Relaxed point defects in SbBF8 (P21/c)

Each is one defect in a periodic cell, named by the atoms that it adds and removes. Nearby atoms may have rearranged, and its site needn't be the most stable one. Unless it was free, the lattice is the bulk crystal's, which may come from another functional.

One B vacancy (B7F64Sb8, net moment 1 μB), relaxed in r2SCAN+rVV10:
79
Lattice="6.6959 -5.9784 -0.0288 6.6959 5.9784 -0.0288 16.3179 0 12.7427" pbc="T T T"
F 6.732 -4.503 0.106
F 6.618 1.425 0.215
F 9.16 -3.191 0.682
F 8.807 -0.128 0.839
F 8.908 2.736 0.838
F 2.059 0.01 1.014
Sb 7.983 -4.351 1.5
Sb 7.923 1.339 1.528
F 4.809 -1.22 1.613
F 11.666 -1.084 1.717
F 11.192 1.16 1.875
F 4.541 1.035 1.991
F 6.874 -2.984 2.191
B 5.06 -0.139 2.342
B 11.851 0.094 2.312
F 6.59 0.03 2.424
F 13.272 0.364 2.481
F 6.691 2.717 2.501
F 15.505 1.539 3.148
F 9.265 4.211 3.12
F 9.332 -1.51 3.239
F 8.766 1.288 3.179
F 11.452 5.585 3.745
F 11.551 -2.81 3.825
F 11.464 -0.098 3.825
B 13.053 -3.035 3.918
F 11.37 2.933 3.994
F 13.617 -1.897 4.308
F 13.581 3.842 4.291
F 13.246 -4.159 4.603
Sb 16.877 -1.763 4.721
Sb 10.329 -1.469 4.805
F 15.968 -0.256 5.315
F 13.83 4.805 5.252
F 16.121 3.061 5.49
F 15.872 -3.069 5.562
F 9.394 -0.069 5.58
F 11.658 -1.467 6.095
F 18.151 -1.542 6.086
F 11.534 1.394 6.578
F 18.17 1.363 6.615
F 13.607 -2.981 7.233
F 20.512 0.13 7.232
F 13.664 2.943 7.193
F 13.809 0.091 7.259
Sb 12.8 1.482 7.928
Sb 19.48 1.506 7.913
F 16.398 -1.866 8.065
F 16.402 4.09 8.063
F 16.104 -4.148 8.267
F 16.08 1.812 8.274
B 16.641 -3.011 8.691
B 16.618 2.947 8.703
F 18.15 -3.179 8.771
F 18.122 2.773 8.825
F 18.282 -5.834 8.893
F 18.325 0.12 8.928
F 20.366 -4.371 9.529
F 20.898 -1.404 9.516
F 20.389 1.614 9.522
F 14.242 -1.368 9.567
F 22.958 -2.871 10.137
F 16.314 -2.853 10.159
F 23.132 -0.213 10.234
F 16.48 -0.193 10.306
B 24.621 -0.044 10.349
B 17.978 -0.05 10.407
F 25.178 -1.183 10.741
F 18.508 -1.198 10.811
F 18.247 1.084 11.041
F 24.865 1.09 10.992
Sb 21.76 -1.506 11.154
Sb 21.811 4.48 11.167
F 20.769 -2.9 11.835
F 20.916 -0.011 11.83
F 27.644 -0.029 11.849
F 20.83 3.062 11.808
F 23.093 -1.6 12.433
F 23.123 4.357 12.465
